Relaxed point defects in Ge5Si11 (P1)

Each is one defect in a periodic cell, named by the atoms that it adds and removes. Nearby atoms may have rearranged, and its site needn't be the most stable one. Unless it was free, the lattice is the bulk crystal's, which may come from another functional.

One interstitial H atom (Ge20HSi44, atomic moments summing to 0.3 μB), loosely relaxed in r2SCAN:
65
Lattice="1.1242 1.1696 10.1757 3.3745 -9.736 0.0007 13.4921 0.0003 0.0006" pbc="T T T"
Ge 0.016 -0.018 0.011
Ge 6.761 -0.013 0.018
Si 3.355 -7.409 0.543
Si 10.143 -7.393 0.504
Si 7.93 -6.623 0.694
Si 14.629 -6.618 0.661
Si 7.878 -4.291 1.135
Si 14.616 -4.293 1.134
Si 5.659 -3.48 1.292
Si 12.379 -3.525 1.284
Si 12.342 -1.22 1.739
Si 5.617 -1.181 1.778
Si 3.399 -0.403 1.932
Si 10.14 -0.406 1.925
Si 6.786 -7.829 2.366
Si 13.534 -7.829 2.368
Ge 4.532 -7.024 2.587
Ge 11.289 -7.016 2.573
Si 11.238 -4.655 3.018
Si 4.501 -4.647 2.974
Si 2.285 -3.875 3.154
Si 9.027 -3.873 3.157
Si 2.29 -1.577 3.653
Si 9.042 -1.573 3.662
Ge 6.784 -0.781 3.827
Ge 13.507 -0.826 3.787
Si 10.159 -8.186 4.34
Si 16.881 -8.236 4.312
Ge 7.895 -7.436 4.448
Ge 14.637 -7.439 4.453
Ge 7.867 -5.048 4.91
Ge 14.571 -5.04 4.879
Si 5.606 -4.276 4.987
Si 12.309 -4.302 5.071
Ge 5.605 -1.976 5.621
Ge 12.354 -1.98 5.618
Si 3.352 -1.197 5.722
Si 10.101 -1.196 5.731
Ge 6.741 -8.601 6.267
Ge 13.465 -8.604 6.265
Si 4.447 -7.938 6.356
Si 11.202 -7.831 6.404
Ge 4.284 -5.591 6.447
Ge 11.259 -5.489 6.875
Ge 15.627 -4.687 7.041
Ge 8.957 -4.698 7.063
Ge 2.238 -2.305 7.531
Ge 8.979 -2.312 7.535
Si 13.455 -1.561 7.711
Si 6.713 -1.549 7.705
H 5.185 -5.277 7.865
Si 13.449 0.75 8.133
Si 6.71 0.762 8.13
Si 14.616 -8.203 8.344
Si 7.876 -8.196 8.355
Si 14.594 -5.894 8.832
Si 7.928 -5.892 8.869
Si 12.392 -5.072 8.966
Si 5.818 -4.995 9.277
Si 12.374 -2.759 9.429
Si 5.64 -2.678 9.462
Si 3.396 -1.956 9.607
Si 10.153 -1.96 9.604
Si 10.153 0.349 10.066
Si 3.41 0.354 10.072

Ga in place of one Ge atom (GaGe39Si88, charge -1), relaxed in r2SCAN:
128
Lattice="10.1176 9.7364 -0.0001 -4.4986 8.5665 -10.1764 -2.2503 10.9056 10.175" pbc="T T T"
Si -0.002 14.034 -9.061
Si 4.473 17.125 -8.431
Si -1.099 10.491 -7.829
Ge -3.358 11.31 -7.631
Si 3.363 13.676 -7.152
Si 1.128 14.436 -7.032
Si -2.213 7.011 -6.536
Si 1.16 16.741 -6.524
Ge 5.635 17.523 -6.367
Si 2.267 10.138 -5.851
Si 5.646 19.864 -5.861
Ge 0.002 10.907 -5.755
Ge 3.38 20.624 -5.747
Ge 0 13.288 -5.257
Ge 6.734 13.287 -5.291
Si -2.272 14.006 -5.129
Si 4.463 14.001 -5.098
Ge -2.263 16.331 -4.563
Ge 4.463 16.334 -4.568
Si -1.155 7.39 -4.465
Si 2.205 17.125 -4.445
Ge -1.141 9.723 -3.936
Ge 2.224 19.457 -3.935
Si -3.413 10.482 -3.798
Si 3.34 10.498 -3.794
Si -0.046 20.218 -3.797
Ge -3.341 12.833 -3.322
Ge 3.363 12.842 -3.316
Ga 1.072 13.606 -3.119
Ge 7.825 13.613 -3.134
Ge 4.463 23.342 -3.134
Ge -2.272 6.27 -2.661
Ge -5.643 15.999 -2.663
Ge 1.096 15.979 -2.663
Si 2.201 7.036 -2.478
Si -1.155 16.772 -2.478
Si 5.57 16.76 -2.481
Si 2.201 9.355 -2.074
Si -1.176 19.084 -2.067
Si 5.578 19.08 -2.071
Si -0.018 10.126 -1.838
Si 6.735 10.122 -1.849
Si -3.387 19.863 -1.846
Si 3.362 19.858 -1.847
Si -0.032 12.435 -1.369
Si 6.715 12.438 -1.36
Si 3.339 22.174 -1.365
Si 1.131 3.522 -1.226
Si -2.234 13.243 -1.218
Si 4.508 13.248 -1.245
Si 1.13 22.993 -1.226
Si 1.118 5.844 -0.754
Si -2.247 15.572 -0.761
Si 4.481 15.571 -0.759
Si 1.117 25.316 -0.751
Si -1.114 6.622 -0.584
Si 5.635 6.629 -0.593
Si -4.476 16.357 -0.593
Si 2.255 16.374 -0.604
Si -1.102 8.931 -0.129
Si 5.646 8.94 -0.125
Si -4.475 18.669 -0.13
Si 2.275 18.676 -0.122
Ge 0.001 0.006 -0.002
Ge -3.375 9.744 -0.004
Ge 3.371 9.748 -0.009
Ge -0.001 19.482 -0.004
Si -0.019 2.37 0.476
Si -3.406 12.109 0.471
Si 3.346 12.112 0.461
Si -0.024 21.844 0.473
Si 1.111 12.86 0.641
Si 7.871 12.864 0.648
Si -2.252 22.608 0.644
Si 4.488 22.605 0.651
Si 1.123 15.194 1.106
Si 7.854 15.194 1.117
Si 4.488 24.937 1.116
Si 2.256 6.243 1.281
Si -1.111 15.977 1.275
Si 5.619 15.977 1.274
Si 2.25 25.713 1.289
Si 2.23 8.56 1.742
Si -1.145 18.292 1.744
Si 5.596 18.293 1.742
Si 0.011 9.349 1.906
Si 6.753 9.345 1.915
Si -3.364 19.082 1.903
Si 3.381 19.092 1.911
Si 6.767 11.664 2.349
Si 0.026 11.667 2.352
Si 3.387 21.407 2.354
Ge -2.238 12.478 2.54
Ge 4.504 12.479 2.535
Ge 1.127 22.221 2.55
Si 1.116 5.108 3.012
Si -2.244 14.842 3.007
Si 4.494 14.84 3.011
Si -1.108 5.879 3.132
Si -4.47 15.612 3.134
Si 2.265 15.61 3.132
Si -1.088 8.182 3.64
Si 2.282 17.915 3.638
Ge 3.391 8.957 3.808
Ge 0.016 18.705 3.806
Ge 6.762 18.698 3.801
Si 3.399 11.299 4.313
Si 6.766 21.039 4.314
Ge 1.13 12.049 4.434
Ge 4.5 21.796 4.433
Ge 1.111 14.444 4.889
Ge 7.861 14.448 4.889
Si -1.158 15.184 5.061
Si 5.589 15.18 5.06
Ge -1.147 17.51 5.607
Ge 5.602 17.504 5.604
Si -0.023 8.547 5.71
Si 3.345 18.287 5.705
Ge -0.024 10.879 6.247
Ge 3.343 20.615 6.243
Si -2.291 11.649 6.377
Ge -2.233 14 6.855
Ge 4.514 14.002 6.856
Ge 2.204 14.787 7.042
Ge 2.224 17.179 7.51
Si 6.701 17.931 7.695
Si 6.7 20.25 8.108
Si 1.088 13.611 8.811

One Si vacancy (Ge20Si43), relaxed in r2SCAN:
63
Lattice="1.1242 1.1696 10.1757 3.3745 -9.736 0.0007 15.7404 2.3395 20.352" pbc="T T T"
Si 2.24 -3.861 3.183
Si 2.273 -1.543 3.652
Si 3.33 -1.137 5.715
Ge 6.754 -8.539 6.247
Si 4.482 -7.794 6.386
Ge 4.547 -5.442 6.852
Ge 2.232 -2.269 7.529
Si 6.733 -1.594 7.665
Si 7.93 -8.2 8.315
Ge 8.145 -5.81 8.659
Si 5.78 -5.037 8.882
Si 5.641 -2.733 9.411
Si 3.417 -1.92 9.598
Si 3.44 0.412 10.072
Ge 4.536 -8.549 10.172
Si 4.576 -6.184 10.608
Si 9.064 -5.427 10.859
Si 8.992 -3.103 11.298
Si 6.75 -2.324 11.466
Si 6.74 -0.002 11.932
Si 4.539 0.828 12.131
Si 7.938 -6.565 12.592
Ge 5.661 -5.808 12.727
Si 5.62 -3.456 13.214
Si 10.138 -2.645 13.329
Si 10.168 -0.336 13.784
Ge 7.89 0.424 13.991
Si 11.284 -6.968 14.515
Ge 9.07 -6.059 14.713
Ge 9.106 -3.596 15.3
Si 6.751 -3.078 15.251
Si 13.324 -3.138 15.354
Ge 6.693 -0.756 15.78
Si 11.187 -0.021 15.881
Ge 14.591 -7.409 16.431
Si 12.323 -6.639 16.588
Ge 12.13 -4.315 17.193
Ge 10.026 -1.411 17.479
Si 14.568 -0.369 17.886
Si 7.876 1.888 18.284
Si 15.749 -7.017 18.497
Si 15.725 -4.696 18.98
Si 13.496 -3.894 19.144
Si 13.475 -1.572 19.608
Si 11.205 -0.884 19.647
Si 11.253 1.473 20.155
Ge 9.013 2.337 20.353
Si 12.403 -5.039 20.879
Si 16.931 -4.248 20.973
Si 16.874 -1.923 21.476
Si 14.628 -1.152 21.65
Si 14.609 1.17 22.088
Si 12.385 1.947 22.197
Si 15.808 -5.463 22.671
Ge 13.557 -4.639 22.931
Si 13.484 -2.275 23.399
Ge 15.748 1.568 24.164
Si 19.153 -5.824 24.674
Ge 16.88 -5.087 24.782
Ge 16.775 -2.693 25.297
Ge 14.576 0.382 25.974
Ge 17.963 -2.333 27.405
Si 15.723 3.124 28.463

One interstitial Mg atom (Ge20MgSi44), relaxed in r2SCAN with the lattice free:
65
Lattice="3.3837 -9.7387 0.0003 5.653 -1.1647 -10.224 14.649 -18.3104 10.2072" pbc="T T T"
Si 6.773 -5.445 -9.122
Si 7.929 -5.012 -7.105
Si 11.356 -12.46 -6.574
Ge 9.05 -11.799 -6.439
Si 9.064 -9.479 -5.917
Ge 6.744 -8.635 -5.78
Mg 9.009 -6.984 -5.423
Ge 6.607 -6.143 -5.317
Ge 4.475 -3.119 -4.579
Si 12.391 -12.093 -4.49
Ge 15.797 -19.497 -3.961
Ge 5.603 -9.762 -3.928
Si 10.133 -9.033 -3.811
Ge 13.647 -16.367 -3.223
Ge 11.227 -15.579 -3.111
Ge 11.268 -13.179 -2.68
Si 19.144 -22.186 -2.506
Si 8.987 -12.448 -2.505
Si 8.982 -10.133 -2.075
Si 16.92 -19.097 -1.864
Si 6.765 -9.359 -1.859
Si 16.913 -16.783 -1.376
Si 6.733 -7.051 -1.365
Si 4.525 -6.223 -1.238
Si 14.729 -15.942 -1.13
Si 18.056 -23.352 -0.768
Si 7.884 -13.635 -0.797
Si 12.44 -12.848 -0.605
Si 2.276 -3.111 -0.599
Si 15.818 -20.271 -0.144
Si 5.666 -10.537 -0.135
Ge 13.543 -19.471 -0.014
Ge 3.391 -9.74 -0.009
Si 13.509 -17.119 0.491
Si 3.364 -7.377 0.456
Si 21.442 -26.087 0.639
Si 11.284 -16.348 0.64
Si 11.299 -14.019 1.098
Si 9.081 -13.197 1.191
Si 19.18 -22.981 1.273
Si 19.138 -20.666 1.703
Si 9.008 -10.903 1.736
Si 16.924 -19.874 1.901
Si 6.784 -10.136 1.899
Si 16.925 -17.551 2.321
Si 6.816 -7.819 2.349
Ge 4.551 -7.029 2.516
Ge 14.668 -16.745 2.56
Si 7.964 -14.314 2.927
Si 18.02 -24.116 2.99
Si 12.418 -13.597 3.137
Si 15.823 -21.032 3.642
Ge 13.555 -20.26 3.805
Si 13.556 -17.923 4.329
Ge 11.291 -17.166 4.44
Ge 11.286 -14.775 4.898
Si 19 -23.745 5.09
Si 9.031 -14.004 5.074
Ge 9.003 -11.681 5.623
Si 16.867 -20.658 5.723
Si 14.601 -17.572 6.402
Ge 18.027 -24.97 6.899
Ge 15.729 -24.169 7.075
Ge 15.762 -21.774 7.534
Si 13.485 -18.704 8.135

One interstitial Ni atom (Ge20NiSi44), relaxed in r2SCAN with the lattice free:
65
Lattice="3.3764 -9.7407 0.0025 5.6177 -1.1706 -10.1894 14.6413 -18.3083 10.2081" pbc="T T T"
Si 6.747 -5.449 -9.069
Si 7.897 -5.039 -7.043
Si 11.277 -12.469 -6.554
Ge 9.011 -11.693 -6.392
Si 9.02 -9.357 -5.886
Ge 6.76 -8.592 -5.755
Ge 6.736 -6.199 -5.289
Ge 4.462 -3.142 -4.6
Si 12.341 -12.089 -4.485
Ge 5.594 -9.766 -3.952
Ge 15.729 -19.502 -3.934
Si 10.084 -9.004 -3.824
Ge 13.524 -16.398 -3.352
Ge 11.218 -15.599 -3.128
Ge 11.212 -13.195 -2.687
Si 19.069 -22.202 -2.505
Si 8.939 -12.456 -2.512
Si 8.95 -10.137 -2.095
Si 6.732 -9.364 -1.872
Si 16.874 -19.096 -1.848
Si 16.87 -16.779 -1.35
Si 6.699 -7.052 -1.386
Si 14.663 -15.99 -1.269
Si 4.492 -6.231 -1.254
Si 7.861 -13.647 -0.784
Si 18.033 -23.365 -0.748
Si 12.37 -12.803 -0.616
Si 2.257 -3.115 -0.603
Ni 12.858 -15.009 -0.207
Si 15.785 -20.258 -0.108
Si 5.647 -10.539 -0.139
Ge 10.118 -9.751 -0.03
Si 13.499 -17.149 0.492
Si 3.357 -7.384 0.46
Si 11.212 -16.385 0.647
Si 21.391 -26.09 0.672
Si 11.235 -14.002 1.149
Si 19.155 -22.977 1.296
Si 8.998 -13.249 1.253
Si 8.981 -10.93 1.729
Si 19.119 -20.663 1.754
Si 16.901 -19.872 1.933
Si 6.765 -10.132 1.902
Si 16.912 -17.552 2.373
Si 6.779 -7.815 2.376
Ge 4.517 -7.007 2.534
Ge 14.652 -16.754 2.56
Si 18.004 -24.129 3.014
Si 7.881 -14.387 2.999
Si 12.402 -13.602 3.164
Si 15.787 -21.038 3.662
Ge 13.519 -20.264 3.798
Si 13.535 -17.929 4.325
Ge 11.276 -17.159 4.45
Ge 11.245 -14.767 4.912
Si 19.102 -23.779 5.072
Si 8.975 -14.037 5.051
Ge 8.975 -11.712 5.594
Si 16.85 -20.663 5.731
Si 14.594 -17.572 6.391
Ge 18.022 -24.961 6.861
Ge 15.72 -24.17 7.066
Ge 15.729 -21.778 7.533
Si 13.47 -18.712 8.121
Ge 14.638 -18.312 10.188

One interstitial Al atom (AlGe20Si44), relaxed in r2SCAN with the lattice free:
65
Lattice="3.3882 -9.7566 -0.0013 5.6536 -1.1709 -10.2002 14.6674 -18.3429 10.1854" pbc="T T T"
Si 6.794 -5.465 -9.08
Si 7.939 -5.048 -7.05
Si 11.357 -12.498 -6.542
Ge 9.121 -11.688 -6.291
Si 9.075 -9.34 -5.885
Ge 6.806 -8.6 -5.775
Ge 6.769 -6.205 -5.302
Si 14.655 -15.233 -5.132
Ge 4.496 -3.138 -4.563
Si 12.406 -12.117 -4.471
Ge 15.782 -19.533 -3.976
Ge 5.648 -9.773 -3.966
Si 10.124 -9.013 -3.819
Ge 13.565 -16.424 -3.359
Ge 11.259 -15.633 -3.146
Ge 11.264 -13.236 -2.685
Si 19.181 -22.252 -2.522
Si 8.991 -12.473 -2.483
Si 8.967 -10.147 -2.106
Si 16.931 -19.129 -1.892
Si 6.761 -9.365 -1.87
Si 16.934 -16.821 -1.393
Si 6.747 -7.049 -1.382
Si 14.694 -16.109 -1.268
Si 4.536 -6.227 -1.242
Si 14.677 -13.782 -0.795
Si 7.905 -13.663 -0.755
Si 12.419 -12.893 -0.603
Si 2.286 -3.126 -0.588
Al 18.07 -21.08 -0.332
Si 15.717 -20.273 -0.13
Si 5.698 -10.567 -0.139
Ge 3.437 -9.727 -0.003
Ge 10.037 -9.728 -0.005
Si 13.5 -17.14 0.466
Si 3.373 -7.359 0.468
Si 21.457 -26.138 0.631
Si 11.282 -16.368 0.635
Si 11.27 -14.038 1.123
Si 19.214 -23.042 1.285
Si 9.031 -13.262 1.287
Si 19.217 -20.681 1.835
Si 8.98 -10.953 1.758
Si 16.932 -19.895 1.923
Si 6.775 -10.147 1.918
Si 16.952 -17.57 2.337
Si 6.795 -7.822 2.341
Ge 14.685 -16.767 2.518
Ge 4.539 -7.007 2.542
Si 18.052 -24.166 3.014
Si 7.903 -14.405 3.016
Si 12.436 -13.627 3.142
Si 15.828 -21.078 3.645
Ge 13.565 -20.288 3.797
Si 13.564 -17.942 4.277
Ge 11.301 -17.187 4.419
Ge 11.274 -14.795 4.889
Si 19.169 -23.798 5.054
Ge 9.008 -11.728 5.599
Si 16.906 -20.695 5.709
Si 14.688 -17.534 6.291
Ge 18.092 -24.966 6.844
Ge 15.773 -24.222 7.036
Ge 15.805 -21.826 7.517
Si 13.566 -18.69 8.013

One interstitial O atom (Ge20OSi44), relaxed in r2SCAN with the lattice free:
65
Lattice="3.4393 -9.7515 -0.0041 5.6854 -1.1917 -10.1736 14.8118 -18.3571 10.157" pbc="T T T"
Si 6.911 -5.51 -9.04
Si 8.003 -5.082 -7.002
Si 11.428 -12.514 -6.549
Ge 9.147 -11.729 -6.406
Si 9.137 -9.39 -5.885
Ge 6.858 -8.627 -5.765
Ge 6.808 -6.235 -5.28
Ge 4.498 -3.157 -4.633
Si 12.49 -12.141 -4.47
Ge 15.927 -19.557 -3.966
Ge 5.678 -9.796 -3.961
Si 10.205 -9.028 -3.819
Ge 13.711 -16.427 -3.329
Ge 11.374 -15.627 -3.138
Ge 11.238 -13.217 -2.726
Si 8.99 -12.472 -2.542
Si 9.045 -10.153 -2.099
Si 17.117 -19.238 -1.895
Si 6.822 -9.378 -1.88
Si 17.145 -16.939 -1.416
Si 6.795 -7.058 -1.39
Si 14.953 -16.137 -1.276
Si 4.572 -6.248 -1.252
Si 18.612 -23.603 -0.812
Si 7.968 -13.673 -0.781
O 13.61 -13.467 -0.649
Si 12.149 -12.781 -0.58
Si 2.308 -3.136 -0.608
Si 5.734 -10.568 -0.153
Si 15.89 -20.256 -0.148
Ge 10.18 -9.712 -0.02
Si 13.645 -17.111 0.443
Si 3.428 -7.409 0.456
Si 21.691 -26.199 0.614
Si 11.392 -16.352 0.614
Si 11.225 -14.04 1.156
Si 19.512 -23.085 1.288
Si 9.022 -13.262 1.303
Si 19.348 -20.753 1.693
Si 9.059 -10.937 1.724
Si 17.098 -19.954 1.865
Si 6.84 -10.148 1.89
Si 17.112 -17.629 2.316
Si 6.858 -7.825 2.323
Ge 14.835 -16.809 2.509
Ge 4.585 -7.023 2.527
Si 18.244 -24.197 2.956
Si 7.962 -14.424 3.039
Si 12.548 -13.652 3.092
Si 15.963 -21.099 3.597
Ge 13.684 -20.315 3.773
Si 13.697 -17.975 4.278
Ge 11.424 -17.209 4.396
Ge 11.401 -14.815 4.86
Si 19.336 -23.852 5.021
Si 9.12 -14.075 5.052
Si 17.072 -20.728 5.639
Ge 9.086 -11.749 5.595
Si 14.774 -17.639 6.341
Ge 18.273 -25.041 6.812
Ge 15.967 -24.263 6.998
Ge 16.017 -21.868 7.446
Si 13.769 -21.109 7.613
Si 13.666 -18.806 8.073
Ge 14.826 -18.374 10.134

One interstitial Co atom (CoGe20Si44, net moment 1 μB), relaxed in r2SCAN with the lattice free:
65
Lattice="3.3702 -9.7373 -0.0017 5.6255 -1.1684 -10.1566 14.6255 -18.2937 10.1578" pbc="T T T"
Si 6.698 -5.487 -9.053
Si 7.88 -5.032 -7.068
Si 11.29 -12.45 -6.551
Ge 9.015 -11.693 -6.378
Si 9.024 -9.35 -5.866
Ge 6.762 -8.588 -5.744
Ge 6.749 -6.191 -5.28
Si 14.581 -15.18 -5.112
Ge 4.485 -3.133 -4.563
Si 12.35 -12.095 -4.47
Ge 15.716 -19.501 -3.937
Ge 5.601 -9.754 -3.927
Si 10.083 -8.991 -3.802
Ge 13.511 -16.379 -3.328
Ge 11.207 -15.596 -3.128
Ge 11.215 -13.203 -2.668
Si 19.09 -22.178 -2.479
Si 8.946 -12.443 -2.471
Si 8.96 -10.125 -2.068
Si 16.865 -19.09 -1.862
Si 6.743 -9.36 -1.84
Si 16.844 -16.774 -1.384
Si 6.71 -7.037 -1.368
Si 14.634 -15.959 -1.241
Si 4.495 -6.225 -1.217
Si 17.99 -23.373 -0.771
Si 7.87 -13.637 -0.736
Si 12.401 -12.835 -0.614
Si 2.254 -3.131 -0.551
Si 15.768 -20.264 -0.138
Si 5.651 -10.535 -0.107
Ge 20.248 -19.482 0.003
Ge 10.123 -9.74 -0.005
Si 13.486 -17.117 0.459
Si 3.342 -7.394 0.466
Si 21.36 -26.106 0.634
Si 11.265 -16.338 0.626
Si 11.299 -14.015 1.104
Si 19.103 -22.976 1.275
Si 9.088 -13.251 1.271
Co 6.977 -12.306 1.47
Si 19.091 -20.662 1.737
Si 8.969 -10.918 1.735
Si 16.876 -19.867 1.904
Si 6.765 -10.034 1.919
Si 16.889 -17.551 2.347
Si 6.772 -7.741 2.353
Ge 14.634 -16.735 2.535
Ge 4.494 -6.982 2.525
Si 17.993 -24.117 3.014
Si 7.872 -14.355 2.98
Si 12.402 -13.597 3.15
Si 15.771 -21.027 3.637
Ge 13.503 -20.252 3.789
Si 13.521 -17.913 4.301
Ge 11.262 -17.143 4.433
Ge 11.225 -14.751 4.89
Si 19.102 -23.753 5.054
Ge 8.984 -11.694 5.596
Si 16.856 -20.64 5.697
Si 14.589 -17.551 6.362
Ge 18.022 -24.939 6.84
Ge 15.717 -24.147 7.03
Ge 15.743 -21.752 7.502
Si 13.461 -18.692 8.088

One interstitial B atom (BGe20Si44, net moment 1 μB), relaxed in r2SCAN with the lattice free:
65
Lattice="3.4518 -9.7483 -0.0075 5.6736 -1.2062 -10.152 14.7978 -18.371 10.12" pbc="T T T"
Si 6.917 -5.547 -9.05
Si 7.997 -5.097 -7.004
Si 11.41 -12.535 -6.533
Ge 9.119 -11.776 -6.433
Si 9.132 -9.424 -5.872
Ge 6.865 -8.644 -5.741
Ge 6.823 -6.254 -5.273
Si 14.783 -15.314 -5.126
Ge 4.526 -3.178 -4.592
Si 12.5 -12.164 -4.472
Ge 15.916 -19.582 -3.955
Ge 5.68 -9.804 -3.942
Si 10.198 -9.043 -3.799
Ge 13.733 -16.433 -3.292
Ge 11.401 -15.664 -3.139
Ge 11.322 -13.264 -2.717
Si 19.408 -22.494 -2.46
Si 9.063 -12.494 -2.512
Si 9.044 -10.171 -2.085
Si 17.062 -19.222 -1.876
Si 6.828 -9.394 -1.873
Si 17.057 -16.912 -1.406
Si 6.802 -7.076 -1.384
Si 4.583 -6.27 -1.256
Si 14.916 -15.916 -1.226
B 18.807 -23.731 -0.843
Si 8.018 -13.693 -0.777
Si 12.233 -12.764 -0.58
Si 2.349 -3.142 -0.597
Si 17.97 -21.969 -0.466
Si 15.801 -20.22 -0.135
Si 5.751 -10.576 -0.144
Ge 13.575 -19.398 -0.015
Si 13.642 -17.049 0.433
Si 3.438 -7.435 0.446
Si 21.682 -26.242 0.589
Si 11.396 -16.359 0.62
Si 19.454 -23.252 1.124
Si 11.323 -14.053 1.139
Si 9.105 -13.256 1.276
Si 19.251 -20.869 1.581
Si 9.063 -10.934 1.74
Si 17.055 -19.958 1.862
Si 6.844 -10.159 1.9
Si 17.087 -17.642 2.314
Si 6.851 -7.837 2.327
Ge 14.807 -16.846 2.513
Ge 4.583 -7.036 2.517
Si 18.249 -24.238 2.92
Si 7.991 -14.427 2.991
Si 12.565 -13.672 3.106
Si 15.969 -21.117 3.601
Ge 13.695 -20.347 3.801
Si 13.689 -18.01 4.28
Ge 11.427 -17.224 4.393
Ge 11.395 -14.834 4.853
Si 19.344 -23.879 4.986
Si 17.077 -20.748 5.639
Ge 9.083 -11.804 5.616
Si 14.743 -17.706 6.346
Ge 18.27 -25.09 6.774
Ge 15.973 -24.293 6.985
Ge 16.033 -21.908 7.445
Si 13.595 -18.906 8.089
Ge 14.814 -18.415 10.097

One interstitial N atom (Ge20NSi44, net moment 1 μB), relaxed in r2SCAN with the lattice free:
65
Lattice="3.3436 -9.7558 -0.0218 5.6581 -1.165 -10.0836 14.6457 -18.2605 10.0514" pbc="T T T"
Si 6.746 -5.482 -8.947
Ge 10.053 -8.168 -7.569
Si 7.911 -5.072 -6.909
Si 11.257 -12.516 -6.477
Ge 9 -11.698 -6.335
Si 9.008 -9.362 -5.794
Ge 6.765 -8.599 -5.661
Si 14.588 -15.182 -5.085
Ge 6.765 -6.223 -5.104
Ge 4.485 -3.125 -4.521
Si 12.354 -12.083 -4.441
Ge 15.737 -19.464 -4.064
Ge 5.521 -9.785 -3.94
Si 10.123 -8.976 -3.777
Ge 13.502 -16.38 -3.296
Ge 11.183 -15.659 -2.892
Ge 11.23 -13.207 -2.63
Si 19.105 -22.15 -2.522
Si 8.954 -12.443 -2.469
Si 8.952 -10.111 -2.072
Si 16.882 -19.02 -1.96
Si 6.684 -9.437 -1.884
Si 16.914 -16.715 -1.448
Si 14.73 -15.894 -1.298
Si 4.413 -6.234 -1.252
Si 6.542 -7.205 -1.19
Si 18.016 -23.328 -0.803
Si 7.842 -13.664 -0.783
Si 12.459 -12.713 -0.636
Si 2.238 -3.179 -0.591
Si 15.783 -20.164 -0.214
Si 5.581 -10.629 -0.18
Ge 20.282 -19.427 -0.054
Ge 13.475 -19.429 -0.042
Si 13.708 -17.065 0.435
Si 3.265 -7.389 0.439
N 7.02 -7.214 0.503
Si 21.363 -26.057 0.574
Si 11.734 -16.028 0.964
Si 11.328 -13.771 1.109
Si 19.159 -22.933 1.231
Si 9.003 -13.234 1.241
Si 19.128 -20.612 1.684
Si 8.97 -10.903 1.697
Si 16.91 -19.802 1.843
Si 6.698 -10.238 1.853
Si 6.542 -7.911 2.052
Si 16.991 -17.496 2.33
Ge 14.766 -16.69 2.529
Si 18.021 -24.074 2.954
Si 7.841 -14.393 2.957
Si 12.454 -13.484 3.135
Si 15.794 -20.952 3.585
Ge 13.496 -20.234 3.719
Ge 11.203 -17.111 4.052
Si 13.488 -17.877 4.165
Ge 11.2 -14.75 4.745
Si 19.139 -23.718 4.993
Ge 8.965 -11.68 5.522
Si 16.865 -20.608 5.636
Si 14.55 -17.518 6.244
Ge 17.99 -24.925 6.699
Ge 15.691 -24.153 6.85
Ge 15.713 -21.772 7.379
Si 13.44 -18.66 7.973

One interstitial Li atom (Ge20LiSi44), relaxed in r2SCAN with the lattice free:
65
Lattice="3.3681 -9.7301 0.0046 5.6447 -1.153 -10.1681 14.6345 -18.2804 10.1728" pbc="T T T"
Si 6.757 -5.429 -9.039
Si 7.919 -5.014 -7.022
Si 11.291 -12.435 -6.538
Ge 9.026 -11.658 -6.368
Si 9.039 -9.321 -5.862
Ge 6.775 -8.568 -5.744
Ge 6.751 -6.178 -5.278
Si 14.6 -15.179 -5.103
Ge 4.501 -3.124 -4.571
Si 12.303 -12.05 -4.448
Ge 15.73 -19.453 -3.913
Ge 5.607 -9.724 -3.928
Si 10.095 -8.964 -3.796
Ge 13.529 -16.348 -3.305
Ge 11.22 -15.573 -3.123
Ge 11.228 -13.186 -2.641
Si 19.097 -22.136 -2.461
Si 8.961 -12.423 -2.474
Si 8.972 -10.105 -2.067
Si 16.895 -19.05 -1.846
Si 6.757 -9.332 -1.848
Si 16.864 -16.735 -1.361
Si 6.731 -7.017 -1.368
Si 14.652 -15.929 -1.223
Si 4.517 -6.212 -1.225
Si 7.882 -13.62 -0.751
Si 18.008 -23.339 -0.747
Si 12.414 -12.82 -0.584
Si 2.3 -3.096 -0.535
Si 15.784 -20.233 -0.137
Si 5.654 -10.504 -0.128
Ge 13.51 -19.439 0
Ge 3.375 -9.722 -0.002
Si 13.491 -17.08 0.472
Si 3.354 -7.361 0.469
Si 21.404 -26.034 0.648
Si 11.263 -16.319 0.647
Si 11.256 -13.988 1.117
Si 19.151 -22.935 1.285
Si 9.016 -13.221 1.286
Si 19.137 -20.618 1.738
Si 8.984 -10.904 1.728
Si 16.932 -19.802 1.872
Si 6.768 -10.114 1.91
Si 16.92 -17.493 2.346
Si 6.769 -7.794 2.328
Ge 14.656 -16.704 2.537
Ge 4.511 -6.99 2.542
Si 18.021 -24.075 3.018
Si 7.87 -14.359 3.006
Si 12.424 -13.584 3.134
Si 15.841 -20.966 3.594
Ge 13.522 -20.216 3.788
Si 13.554 -17.883 4.311
Ge 11.265 -17.211 4.413
Ge 11.24 -14.834 4.867
Si 19.116 -23.729 5.067
Li 14.623 -22.152 5.425
Ge 8.9 -11.661 5.608
Si 16.888 -20.607 5.717
Si 14.603 -17.53 6.379
Ge 18.044 -24.911 6.853
Ge 15.73 -24.151 7.053
Ge 15.776 -21.722 7.58
Si 13.47 -18.662 8.103
